Relaxed structures from a DFT study of the aqueous cleavage of the Ge-H bond of Ge(GeH3)3-H (a cluster model of germanium) by F⁻; 3 further explicit waters

They can include metastable forms and fragments. Learned potentials proposed many of the starting structures.

The reactants' complex (1 F, 4 Ge, 16 H and 3 O atoms, charge -1, singlet), relaxed in B3LYP-D4 in a continuum of water:
24
pbc="F F F"
Ge -1.289 0.184 -2.023
Ge 0.807 -0.211 -0.845
Ge 2.518 -0.893 -2.443
Ge 1.555 1.795 0.32
H 0.616 -1.357 0.178
F -1.96 -0.602 2.549
O -2.405 1.835 1.795
O 0.56 -0.605 3.172
O -2.271 -2.339 0.652
H -2.392 0.704 -1.08
H -1.793 -1.112 -2.694
H -1.064 1.237 -3.129
H 2.099 -2.172 -3.199
H 3.864 -1.172 -1.74
H 2.747 0.223 -3.484
H 1.923 2.884 -0.71
H 2.805 1.504 1.177
H 0.467 2.374 1.249
H -1.568 2.125 1.403
H -2.232 0.893 2.079
H -0.407 -0.608 2.926
H 1.022 -0.736 2.331
H -2.149 -1.665 1.38
H -1.453 -2.285 0.137

The products' complex (1 F, 4 Ge, 16 H and 3 O atoms, charge -1, singlet), relaxed in B3LYP-D4 in a continuum of water:
24
pbc="F F F"
Ge -0.625 -2.342 0.937
Ge 0.224 -0.583 -0.519
Ge 1.867 1.013 0.304
Ge -0.17 -0.758 -2.918
H 1.042 0.185 3.953
F 1.867 -1.837 -0.848
O -1.516 1.17 2.446
O -0.695 2.819 -1.763
O -1.304 0.72 -0.192
H 0.29 -2.53 2.169
H -0.66 -3.695 0.188
H -2.054 -2.056 1.454
H 2.839 0.332 1.293
H 2.718 1.549 -0.872
H 1.242 2.231 1.019
H -1.561 -0.218 -3.33
H -0.076 -2.225 -3.395
H 0.889 0.048 -3.707
H -0.727 0.757 2.826
H -1.436 1.003 1.465
H -0.944 2.047 -1.182
H -0.009 2.466 -2.348
H 0.937 -0.43 3.516
H -2.138 0.332 -0.496
